Relaxed crystal structures

BaCa23Zr4O32 (Cmmm), relaxed in r2SCAN0:
{"group": "Cmmm", "cell": {"a": 13.615, "b": 13.463, "c": 9.579}, "sites": [["Ba", "2a", 0, 0, 0], ["Ca", "2b", 0.5, 0, 0], ["Ca", "4e", 0.25, 0.25, 0], ["Ca", "2d", 0, 0, 0.5], ["Ca", "2c", 0.5, 0, 0.5], ["Ca", "4f", 0.25, 0.25, 0.5], ["Ca", "16r", 0.1279, 0.1251, 0.2545], ["Ca", "16r", 0.3762, 0.1255, 0.2499], ["Zr", "4g", 0.2557, 0, 0], ["Zr", "4j", 0, 0.2499, 0.5], ["O", "4k", 0, 0, 0.265], ["O", "4l", 0, 0.5, 0.251], ["O", "8m", 0.25, 0.25, 0.2527], ["O", "8p", 0.1508, 0.1137, 0], ["O", "8p", 0.3642, 0.1103, 0], ["O", "8o", 0.2519, 0, 0.2206], ["O", "8q", 0.1112, 0.1409, 0.5], ["O", "8q", 0.1092, 0.36, 0.5], ["O", "8n", 0, 0.2484, 0.2801]]}

KCa23Zr3TaO32 (Amm2), relaxed in r2SCAN0:
{"group": "Amm2", "cell": {"a": 9.523, "b": 13.445, "c": 13.537}, "sites": [["K", "2a", 0, 0, -0.0005], ["Ca", "2a", 0, 0, 0.5013], ["Ca", "4d", 0, 0.2509, 0.2488], ["Ca", "2b", 0.5, 0, -0.0019], ["Ca", "2b", 0.5, 0, 0.5006], ["Ca", "4e", 0.5, 0.2506, 0.25], ["Ca", "8f", 0.2504, 0.1241, 0.1238], ["Ca", "8f", 0.2504, 0.1261, 0.3759], ["Ca", "8f", 0.2504, 0.125, 0.6253], ["Ca", "8f", 0.2484, 0.1238, 0.8752], ["Ta", "2a", 0, 0, 0.2522], ["Zr", "2a", 0, 0, 0.7485], ["Zr", "4e", 0.5, 0.2494, -0.0001], ["O", "4c", 0.2646, 0, 0.0011], ["O", "4c", 0.2503, 0, 0.4992], ["O", "8f", 0.2507, 0.2486, 0.2497], ["O", "4d", 0, 0.108, 0.1551], ["O", "4d", 0, 0.1045, 0.3591], ["O", "4d", 0, 0.1105, 0.6357], ["O", "4d", 0, 0.1156, 0.8493], ["O", "4c", 0.2106, 0, 0.2516], ["O", "4c", 0.2213, 0, 0.7492], ["O", "4e", 0.5, 0.1409, 0.1111], ["O", "4e", 0.5, 0.1416, 0.889], ["O", "4e", 0.5, 0.3605, 0.1095], ["O", "4e", 0.5, 0.361, 0.89], ["O", "8f", 0.2783, 0.2496, 0.0001]]}

KCa23BiZr3O32 (Amm2), relaxed in r2SCAN0:
{"group": "Amm2", "cell": {"a": 9.549, "b": 13.49, "c": 13.561}, "sites": [["K", "2a", 0, 0, -0.0008], ["Ca", "2a", 0, 0, 0.503], ["Ca", "4d", 0, 0.253, 0.2484], ["Ca", "2b", 0.5, 0, -0.002], ["Ca", "2b", 0.5, 0, 0.5007], ["Ca", "4e", 0.5, 0.2513, 0.2499], ["Ca", "8f", 0.2521, 0.1251, 0.123], ["Ca", "8f", 0.2525, 0.1268, 0.3763], ["Ca", "8f", 0.2507, 0.1248, 0.6254], ["Ca", "8f", 0.2485, 0.1236, 0.8753], ["Bi", "2a", 0, 0, 0.2524], ["Zr", "2a", 0, 0, 0.7489], ["Zr", "4e", 0.5, 0.2494, -0.0001], ["O", "4c", 0.2651, 0, 0.0008], ["O", "4c", 0.2506, 0, 0.4993], ["O", "8f", 0.2513, 0.2494, 0.2498], ["O", "4d", 0, 0.1138, 0.1504], ["O", "4d", 0, 0.1091, 0.3628], ["O", "4d", 0, 0.11, 0.636], ["O", "4d", 0, 0.115, 0.8493], ["O", "4c", 0.2205, 0, 0.2513], ["O", "4c", 0.221, 0, 0.7492], ["O", "4e", 0.5, 0.1415, 0.1108], ["O", "4e", 0.5, 0.1417, 0.8892], ["O", "4e", 0.5, 0.3606, 0.1093], ["O", "4e", 0.5, 0.3606, 0.8902], ["O", "8f", 0.2791, 0.2498, 0]]}

RbCa23Zr3TaO32 (Amm2), relaxed in r2SCAN0:
{"group": "Amm2", "cell": {"a": 9.549, "b": 13.45, "c": 13.594}, "sites": [["Rb", "2a", 0, 0, -0.0007], ["Ca", "2a", 0, 0, 0.5013], ["Ca", "4d", 0, 0.2508, 0.2483], ["Ca", "2b", 0.5, 0, -0.0023], ["Ca", "2b", 0.5, 0, 0.5005], ["Ca", "4e", 0.5, 0.2506, 0.25], ["Ca", "8f", 0.252, 0.124, 0.1245], ["Ca", "8f", 0.2503, 0.1262, 0.3764], ["Ca", "8f", 0.2505, 0.1252, 0.6249], ["Ca", "8f", 0.2495, 0.1239, 0.8743], ["Ta", "2a", 0, 0, 0.2544], ["Zr", "2a", 0, 0, 0.7465], ["Zr", "4e", 0.5, 0.2493, -0.0001], ["O", "4c", 0.2692, 0, 0.0012], ["O", "4c", 0.2507, 0, 0.4992], ["O", "8f", 0.2515, 0.2486, 0.2497], ["O", "4d", 0, 0.1085, 0.1587], ["O", "4d", 0, 0.1045, 0.3607], ["O", "4d", 0, 0.1106, 0.6344], ["O", "4d", 0, 0.1165, 0.8456], ["O", "4c", 0.2105, 0, 0.2526], ["O", "4c", 0.2212, 0, 0.7486], ["O", "4e", 0.5, 0.1413, 0.1112], ["O", "4e", 0.5, 0.1421, 0.8886], ["O", "4e", 0.5, 0.3603, 0.1091], ["O", "4e", 0.5, 0.3608, 0.8904], ["O", "8f", 0.2787, 0.249, 0.0001]]}

RbCa23Zr3TaO32 (Amm2), relaxed in r2SCAN:
{"group": "Amm2", "cell": {"a": 9.579, "b": 13.492, "c": 13.637}, "sites": [["Rb", "2a", 0, 0, -0.0007], ["Ca", "2a", 0, 0, 0.5013], ["Ca", "4d", 0, 0.2508, 0.2482], ["Ca", "2b", 0.5, 0, -0.0025], ["Ca", "2b", 0.5, 0, 0.5004], ["Ca", "4e", 0.5, 0.2506, 0.25], ["Ca", "8f", 0.2522, 0.124, 0.1246], ["Ca", "8f", 0.2503, 0.1262, 0.3763], ["Ca", "8f", 0.2505, 0.1252, 0.6249], ["Ca", "8f", 0.2496, 0.1239, 0.8742], ["Ta", "2a", 0, 0, 0.2544], ["Zr", "2a", 0, 0, 0.7465], ["Zr", "4e", 0.5, 0.2493, -0.0002], ["O", "4c", 0.2693, 0, 0.0012], ["O", "4c", 0.2508, 0, 0.4993], ["O", "8f", 0.2516, 0.2487, 0.2496], ["O", "4d", 0, 0.1088, 0.1583], ["O", "4d", 0, 0.1049, 0.3611], ["O", "4d", 0, 0.1109, 0.634], ["O", "4d", 0, 0.1168, 0.8458], ["O", "4c", 0.2112, 0, 0.2525], ["O", "4c", 0.2218, 0, 0.7486], ["O", "4e", 0.5, 0.141, 0.1115], ["O", "4e", 0.5, 0.1417, 0.8882], ["O", "4e", 0.5, 0.3607, 0.1094], ["O", "4e", 0.5, 0.3611, 0.8901], ["O", "8f", 0.2781, 0.2489, 0.0001]]}

RbCa23BiZr3O32 (Amm2), relaxed in r2SCAN0:
{"group": "Amm2", "cell": {"a": 9.575, "b": 13.501, "c": 13.614}, "sites": [["Rb", "2a", 0, 0, -0.0003], ["Ca", "2a", 0, 0, 0.503], ["Ca", "4d", 0, 0.2532, 0.2482], ["Ca", "2b", 0.5, 0, -0.0023], ["Ca", "2b", 0.5, 0, 0.5006], ["Ca", "4e", 0.5, 0.2514, 0.2499], ["Ca", "8f", 0.2536, 0.1251, 0.1238], ["Ca", "8f", 0.2525, 0.127, 0.3767], ["Ca", "8f", 0.2508, 0.1249, 0.625], ["Ca", "8f", 0.2497, 0.1236, 0.8744], ["Bi", "2a", 0, 0, 0.2546], ["Zr", "2a", 0, 0, 0.747], ["Zr", "4e", 0.5, 0.2494, -0.0002], ["O", "4c", 0.2696, 0, 0.0009], ["O", "4c", 0.251, 0, 0.4994], ["O", "8f", 0.2522, 0.2496, 0.2498], ["O", "4d", 0, 0.1148, 0.1544], ["O", "4d", 0, 0.1091, 0.3643], ["O", "4d", 0, 0.11, 0.6349], ["O", "4d", 0, 0.1156, 0.846], ["O", "4c", 0.2204, 0, 0.252], ["O", "4c", 0.2209, 0, 0.7486], ["O", "4e", 0.5, 0.142, 0.111], ["O", "4e", 0.5, 0.1421, 0.8889], ["O", "4e", 0.5, 0.3605, 0.1089], ["O", "4e", 0.5, 0.3604, 0.8906], ["O", "8f", 0.2795, 0.2493, 0]]}

RbCa23BiZr3O32 (Fmm2), relaxed in r2SCAN0:
{"group": "Fmm2", "cell": {"a": 19.136, "b": 13.502, "c": 13.615}, "sites": [["Rb", "4a", 0, 0, -0.0003], ["Ca", "4a", 0, 0, 0.5031], ["Ca", "8c", 0, 0.2533, 0.2483], ["Ca", "8d", 0.2531, 0, -0.0006], ["Ca", "8b", 0.25, 0.25, 0.25], ["Ca", "16e", 0.1274, 0.1247, 0.1236], ["Ca", "16e", 0.1254, 0.1276, 0.3766], ["Ca", "16e", 0.1249, 0.1254, 0.6252], ["Ca", "16e", 0.1257, 0.123, 0.8744], ["Bi", "4a", 0, 0, 0.2542], ["Zr", "4a", 0, 0, 0.7475], ["Zr", "8b", 0.25, 0.25, -0.0002], ["O", "8d", 0.137, 0, 0.0005], ["O", "8d", 0.1237, 0, 0.4994], ["O", "16e", 0.1261, 0.2496, 0.2498], ["O", "8c", 0, 0.1149, 0.1541], ["O", "8c", 0, 0.1093, 0.3638], ["O", "8c", 0, 0.1102, 0.6353], ["O", "8c", 0, 0.1155, 0.8464], ["O", "8d", 0.1102, 0, 0.2517], ["O", "8d", 0.1106, 0, 0.7488], ["O", "16e", 0.251, 0.1408, 0.1099], ["O", "16e", 0.2516, 0.1409, 0.8897], ["O", "16e", 0.1397, 0.2485, 0]]}

TlCa23Zr3TaO32 (Fmm2), relaxed in r2SCAN0:
{"group": "Fmm2", "cell": {"a": 19.073, "b": 13.459, "c": 13.588}, "sites": [["Tl", "4a", 0, 0, -0.0041], ["Ca", "4a", 0, 0, 0.5013], ["Ca", "8c", 0, 0.2508, 0.2492], ["Ca", "8d", 0.2534, 0, -0.0003], ["Ca", "8b", 0.25, 0.25, 0.2497], ["Ca", "16e", 0.1253, 0.1237, 0.1234], ["Ca", "16e", 0.1246, 0.1267, 0.3759], ["Ca", "16e", 0.1248, 0.1257, 0.6251], ["Ca", "16e", 0.1256, 0.1233, 0.8748], ["Ta", "4a", 0, 0, 0.2539], ["Zr", "4a", 0, 0, 0.7468], ["Zr", "8b", 0.25, 0.25, -0.0001], ["O", "8d", 0.137, 0, 0], ["O", "8d", 0.1236, 0, 0.4994], ["O", "16e", 0.1255, 0.2489, 0.2495], ["O", "8c", 0, 0.1093, 0.1591], ["O", "8c", 0, 0.1044, 0.3607], ["O", "8c", 0, 0.1105, 0.6356], ["O", "8c", 0, 0.1163, 0.8471], ["O", "8d", 0.1052, 0, 0.2516], ["O", "8d", 0.1105, 0, 0.7491], ["O", "16e", 0.2506, 0.1405, 0.1101], ["O", "16e", 0.2517, 0.1407, 0.8895], ["O", "16e", 0.1392, 0.2487, -0.0001]]}

RbCa23Zr3TaO32 (Fmm2), relaxed in r2SCAN0:
{"group": "Fmm2", "cell": {"a": 19.085, "b": 13.452, "c": 13.595}, "sites": [["Rb", "4a", 0, 0, -0.0007], ["Ca", "4a", 0, 0, 0.5013], ["Ca", "8c", 0, 0.2509, 0.2483], ["Ca", "8d", 0.2531, 0, -0.0007], ["Ca", "8b", 0.25, 0.25, 0.25], ["Ca", "16e", 0.1266, 0.1237, 0.1243], ["Ca", "16e", 0.1244, 0.1269, 0.3762], ["Ca", "16e", 0.1247, 0.1256, 0.625], ["Ca", "16e", 0.1256, 0.1233, 0.8744], ["Ta", "4a", 0, 0, 0.2539], ["Zr", "4a", 0, 0, 0.7469], ["Zr", "8b", 0.25, 0.25, -0.0002], ["O", "8d", 0.1367, 0, 0.0009], ["O", "8d", 0.1236, 0, 0.4992], ["O", "16e", 0.1257, 0.2488, 0.2495], ["O", "8c", 0, 0.1086, 0.1582], ["O", "8c", 0, 0.1046, 0.3602], ["O", "8c", 0, 0.1107, 0.6348], ["O", "8c", 0, 0.1163, 0.8459], ["O", "8d", 0.1053, 0, 0.2521], ["O", "8d", 0.1107, 0, 0.7487], ["O", "16e", 0.2508, 0.1405, 0.1102], ["O", "16e", 0.2518, 0.1407, 0.8895], ["O", "16e", 0.1393, 0.2483, 0.0001]]}

CsCa23Zr3TaO32 (Fmm2), relaxed in r2SCAN0:
{"group": "Fmm2", "cell": {"a": 19.144, "b": 13.464, "c": 13.674}, "sites": [["Cs", "4a", 0, 0, -0.0011], ["Ca", "4a", 0, 0, 0.5014], ["Ca", "8c", 0, 0.2509, 0.2476], ["Ca", "8d", 0.2547, 0, -0.0008], ["Ca", "8b", 0.25, 0.25, 0.25], ["Ca", "16e", 0.128, 0.1233, 0.1252], ["Ca", "16e", 0.124, 0.1274, 0.3766], ["Ca", "16e", 0.1245, 0.126, 0.6246], ["Ca", "16e", 0.1268, 0.1231, 0.8734], ["Ta", "4a", 0, 0, 0.2568], ["Zr", "4a", 0, 0, 0.7443], ["Zr", "8b", 0.25, 0.25, -0.0002], ["O", "8d", 0.1404, 0, 0.0011], ["O", "8d", 0.1231, 0, 0.4994], ["O", "16e", 0.1263, 0.2488, 0.2495], ["O", "8c", 0, 0.1089, 0.1629], ["O", "8c", 0, 0.1047, 0.3623], ["O", "8c", 0, 0.1109, 0.6333], ["O", "8c", 0, 0.1172, 0.8412], ["O", "8d", 0.1052, 0, 0.2535], ["O", "8d", 0.1107, 0, 0.7481], ["O", "16e", 0.2514, 0.141, 0.1101], ["O", "16e", 0.2523, 0.1411, 0.8896], ["O", "16e", 0.1395, 0.2473, 0.0001]]}

RbCa23Zr3TaO32 (Cm), relaxed in r2SCAN0:
{"group": "Cm", "cell": {"a": 13.466, "b": 19.05, "c": 9.531, "beta": 134.82}, "sites": [["Rb", "2a", 0.2353, 0, 0.0027], ["Ca", "2a", 0.5043, 0, 0.0028], ["Ca", "2a", 0.5041, 0, 0.5091], ["Ca", "2a", -0.009, 0, 0.486], ["Ta", "2a", 0.2486, 0, 0.498], ["Zr", "2a", 0.7519, 0, 0.5045], ["O", "2a", 0.2653, 0, 0.3122], ["O", "2a", 0.0466, 0, 0.309], ["O", "2a", 0.4624, 0, 0.7177], ["O", "2a", 0.2532, 0, 0.7191], ["O", "2a", 0.7454, 0, 0.2712], ["O", "2a", 0.5237, 0, 0.2711], ["O", "2a", 0.9643, 0, 0.6938], ["O", "2a", 0.7335, 0, 0.6994], ["Ca", "4b", -0.0009, 0.252, -0.0011], ["Ca", "4b", 0.5016, 0.25, 0.5], ["Zr", "4b", 0.2504, 0.2508, -0.0002], ["Ca", "4b", 0.2442, 0.1278, 0.2501], ["Ca", "4b", -0.0039, 0.1211, 0.2376], ["Ca", "4b", 0.5025, 0.1248, 0.7516], ["Ca", "4b", 0.2481, 0.1273, 0.7443], ["Ca", "4b", 0.751, 0.125, 0.2512], ["Ca", "4b", 0.5062, 0.1275, 0.2582], ["Ca", "4b", -0.0069, 0.1267, 0.7484], ["Ca", "4b", 0.7584, 0.1202, 0.7608], ["O", "4b", 0.0021, 0.1348, 0.0016], ["O", "4b", 0.499, 0.1242, -0.0015], ["O", "4b", 0.4982, 0.1251, 0.4995], ["O", "4b", 0.0004, 0.1252, 0.4982], ["O", "4b", 0.2502, 0.1053, 0.5013], ["O", "4b", 0.7496, 0.1107, 0.5001], ["O", "4b", 0.251, 0.2509, 0.2212], ["O", "4b", 0.9699, 0.2495, 0.2199], ["O", "4b", 0.0301, 0.2518, 0.7788], ["O", "4b", 0.7496, 0.2506, 0.7793], ["O", "4b", 0.2498, 0.1397, 0], ["O", "4b", 0.75, 0.1383, 0.0001]]}

RbCa23Zr3TaO32 (Cm), relaxed in r2SCAN0:
{"group": "Im", "cell": {"a": 9.552, "b": 9.52, "c": 19.078, "beta": 89.69}, "sites": [["Rb", "2a", 0.0162, 0, 0.2408], ["Ta", "2a", 0.0008, 0, -0.0003], ["Zr", "2a", -0.0014, 0, 0.5011], ["Zr", "2a", 0.4993, 0, 0.2498], ["Zr", "2a", 0.5007, 0, 0.7492], ["Ca", "2a", 0.7461, 0, 0.1226], ["Ca", "2a", 0.2592, 0, 0.3802], ["Ca", "2a", 0.7467, 0, 0.3787], ["Ca", "2a", 0.2454, 0, 0.6255], ["Ca", "2a", 0.7534, 0, 0.6249], ["Ca", "2a", 0.2464, 0, 0.8722], ["Ca", "2a", 0.75, 0, 0.874], ["O", "2a", 0.203, 0, -0.009], ["O", "2a", 0.7866, 0, -0.0029], ["O", "2a", -0.0157, 0, 0.1011], ["O", "2a", -0.0055, 0, 0.8928], ["O", "2a", 0.221, 0, 0.5015], ["O", "2a", 0.7815, 0, 0.5], ["O", "2a", 0.0022, 0, 0.389], ["O", "2a", 0.001, 0, 0.6094], ["O", "2a", 0.2871, 0, 0.2622], ["O", "2a", 0.7268, 0, 0.2522], ["O", "2a", 0.5169, 0, 0.1431], ["O", "2a", 0.506, 0, 0.3634], ["O", "2a", 0.2788, 0, 0.7499], ["O", "2a", 0.7191, 0, 0.7513], ["O", "2a", 0.4975, 0, 0.6396], ["O", "2a", 0.4977, 0, 0.8601], ["Ca", "4b", 0.2541, 0.2394, 0.0039], ["Ca", "4b", 0.7481, 0.2494, 0.0008], ["Ca", "4b", 0.2565, 0.2503, 0.2477], ["Ca", "4b", 0.7448, 0.2531, 0.2491], ["Ca", "4b", 0.0056, 0.2544, 0.1217], ["Ca", "4b", 0.4918, 0.2397, 0.124], ["Ca", "4b", -0.0002, 0.2541, 0.3771], ["Ca", "4b", 0.5008, 0.249, 0.3753], ["O", "4b", 0.2479, 0.2645, 0.1252], ["O", "4b", 0.7512, 0.2496, 0.1244], ["O", "4b", 0.2508, 0.2514, 0.3764], ["O", "4b", 0.7497, 0.2519, 0.3755], ["O", "4b", -0.0002, 0.2107, -0.0006], ["O", "4b", 0.0006, 0.2227, 0.4999], ["O", "4b", 0.5008, 0.2217, 0.2507], ["O", "4b", 0.4994, 0.2212, 0.7497]]}

KCa23Zr3TaO32 (Cm), relaxed in r2SCAN0:
{"group": "Im", "cell": {"a": 9.534, "b": 9.502, "c": 19.047, "beta": 89.76}, "sites": [["K", "2a", 0.0133, 0, 0.2431], ["Ta", "2a", 0.0011, 0, 0.0009], ["Zr", "2a", -0.0015, 0, 0.5008], ["Zr", "2a", 0.4973, 0, 0.2497], ["Zr", "2a", 0.5006, 0, 0.7492], ["Ca", "2a", 0.7465, 0, 0.1234], ["Ca", "2a", 0.2577, 0, 0.3797], ["Ca", "2a", 0.7465, 0, 0.3781], ["Ca", "2a", 0.2458, 0, 0.6254], ["Ca", "2a", 0.7531, 0, 0.6249], ["Ca", "2a", 0.2462, 0, 0.8725], ["Ca", "2a", 0.7501, 0, 0.8743], ["O", "2a", 0.2034, 0, -0.0083], ["O", "2a", 0.787, 0, -0.002], ["O", "2a", -0.0143, 0, 0.1034], ["O", "2a", -0.0054, 0, 0.8937], ["O", "2a", 0.221, 0, 0.5011], ["O", "2a", 0.7812, 0, 0.4996], ["O", "2a", 0.0019, 0, 0.3876], ["O", "2a", 0.0011, 0, 0.6091], ["O", "2a", 0.2828, 0, 0.2611], ["O", "2a", 0.7285, 0, 0.2518], ["O", "2a", 0.5164, 0, 0.1431], ["O", "2a", 0.5049, 0, 0.3629], ["O", "2a", 0.279, 0, 0.75], ["O", "2a", 0.7186, 0, 0.7514], ["O", "2a", 0.4974, 0, 0.6399], ["O", "2a", 0.4976, 0, 0.86], ["Ca", "4b", 0.2539, 0.2398, 0.0039], ["Ca", "4b", 0.7483, 0.2494, 0.0009], ["Ca", "4b", 0.255, 0.2492, 0.2474], ["Ca", "4b", 0.7448, 0.2524, 0.2491], ["Ca", "4b", 0.006, 0.2527, 0.1225], ["Ca", "4b", 0.4918, 0.2399, 0.1239], ["Ca", "4b", -0.0003, 0.2536, 0.3768], ["Ca", "4b", 0.5003, 0.2492, 0.3755], ["O", "4b", 0.2484, 0.2648, 0.125], ["O", "4b", 0.7507, 0.2498, 0.1245], ["O", "4b", 0.2508, 0.2515, 0.3765], ["O", "4b", 0.7493, 0.252, 0.3755], ["O", "4b", -0.0002, 0.2107, 0.0001], ["O", "4b", 0.0006, 0.2227, 0.4996], ["O", "4b", 0.5001, 0.2215, 0.2508], ["O", "4b", 0.4998, 0.2242, 0.7495]]}

Rb2Ca3Bi2O9 (R32), relaxed in r2SCAN0:
{"group": "R32", "cell": {"a": 5.938, "c": 24.88}, "sites": [["Rb", "6c", 0, 0, 0.2941], ["Ca", "3a", 0, 0, 0], ["Ca", "6c", 0, 0, 0.1273], ["Bi", "6c", 0, 0, 0.4375], ["O", "9e", 0.7369, 0, 0.5], ["O", "18f", -0.0017, 0.4571, 0.27]]}

RbCa23BiZr3O32 (Cm), relaxed in r2SCAN0:
{"group": "Im", "cell": {"a": 9.571, "b": 9.547, "c": 19.13, "beta": 89.79}, "sites": [["Rb", "2a", 0.0151, 0, 0.2426], ["Bi", "2a", 0.0002, 0, -0.0006], ["Zr", "2a", -0.0016, 0, 0.5012], ["Zr", "2a", 0.4985, 0, 0.2497], ["Zr", "2a", 0.5007, 0, 0.7491], ["Ca", "2a", 0.7445, 0, 0.1241], ["Ca", "2a", 0.259, 0, 0.3803], ["Ca", "2a", 0.7468, 0, 0.3785], ["Ca", "2a", 0.2448, 0, 0.6257], ["Ca", "2a", 0.7538, 0, 0.6251], ["Ca", "2a", 0.2495, 0, 0.8715], ["Ca", "2a", 0.7481, 0, 0.8731], ["O", "2a", 0.2141, 0, -0.0094], ["O", "2a", 0.7791, 0, -0.0024], ["O", "2a", -0.0159, 0, 0.1063], ["O", "2a", -0.0044, 0, 0.8889], ["O", "2a", 0.2204, 0, 0.5016], ["O", "2a", 0.782, 0, 0.4998], ["O", "2a", 0.0023, 0, 0.3893], ["O", "2a", 0.001, 0, 0.6093], ["O", "2a", 0.2868, 0, 0.2625], ["O", "2a", 0.7257, 0, 0.2522], ["O", "2a", 0.5159, 0, 0.1434], ["O", "2a", 0.506, 0, 0.3629], ["O", "2a", 0.2793, 0, 0.7497], ["O", "2a", 0.7188, 0, 0.7513], ["O", "2a", 0.4973, 0, 0.6401], ["O", "2a", 0.4985, 0, 0.8598], ["Ca", "4b", 0.255, 0.2415, 0.0039], ["Ca", "4b", 0.747, 0.2516, 0.001], ["Ca", "4b", 0.2562, 0.25, 0.2475], ["Ca", "4b", 0.7444, 0.2533, 0.2491], ["Ca", "4b", 0.0057, 0.2555, 0.1226], ["Ca", "4b", 0.4914, 0.2394, 0.124], ["Ca", "4b", -0.0001, 0.2539, 0.3772], ["Ca", "4b", 0.501, 0.2469, 0.3746], ["O", "4b", 0.2482, 0.2655, 0.1254], ["O", "4b", 0.7501, 0.2501, 0.1247], ["O", "4b", 0.2505, 0.2513, 0.3763], ["O", "4b", 0.7502, 0.2513, 0.375], ["O", "4b", -0.0004, 0.2209, -0.0007], ["O", "4b", 0.0006, 0.222, 0.4999], ["O", "4b", 0.5003, 0.2211, 0.2505], ["O", "4b", 0.4994, 0.2207, 0.7499]]}

RbCa23BiZr3O32 (Cm), relaxed in r2SCAN0:
{"group": "Cm", "cell": {"a": 13.511, "b": 19.106, "c": 9.558, "beta": 134.88}, "sites": [["Rb", "2a", 0.2356, 0, -0.0002], ["Ca", "2a", 0.5065, 0, 0.0069], ["Ca", "2a", 0.5054, 0, 0.5072], ["Ca", "2a", -0.0117, 0, 0.4844], ["Bi", "2a", 0.2492, 0, 0.4994], ["Zr", "2a", 0.7525, 0, 0.5056], ["O", "2a", 0.2657, 0, 0.3018], ["O", "2a", 0.0357, 0, 0.2979], ["O", "2a", 0.4697, 0, 0.7239], ["O", "2a", 0.2522, 0, 0.7251], ["O", "2a", 0.7452, 0, 0.2718], ["O", "2a", 0.5245, 0, 0.2717], ["O", "2a", 0.964, 0, 0.694], ["O", "2a", 0.7342, 0, 0.6995], ["Ca", "4b", -0.0007, 0.252, -0.001], ["Ca", "4b", 0.5015, 0.25, 0.5], ["Zr", "4b", 0.2505, 0.2507, -0.0001], ["Ca", "4b", 0.2441, 0.1282, 0.2479], ["Ca", "4b", -0.0048, 0.1221, 0.2365], ["Ca", "4b", 0.5036, 0.126, 0.7522], ["Ca", "4b", 0.2479, 0.1285, 0.7453], ["Ca", "4b", 0.7511, 0.1253, 0.2515], ["Ca", "4b", 0.5067, 0.1276, 0.2588], ["Ca", "4b", -0.007, 0.1267, 0.7485], ["Ca", "4b", 0.7587, 0.1202, 0.7611], ["O", "4b", 0.0017, 0.1355, 0.0009], ["O", "4b", 0.4993, 0.1242, -0.0011], ["O", "4b", 0.4994, 0.1254, 0.5001], ["O", "4b", 0, 0.1255, 0.4986], ["O", "4b", 0.2505, 0.1104, 0.5015], ["O", "4b", 0.7498, 0.1105, 0.5003], ["O", "4b", 0.2511, 0.2511, 0.2207], ["O", "4b", 0.9696, 0.2498, 0.2197], ["O", "4b", 0.0306, 0.2515, 0.7792], ["O", "4b", 0.7496, 0.2504, 0.7798], ["O", "4b", 0.2499, 0.1399, 0], ["O", "4b", 0.75, 0.1388, 0.0001]]}
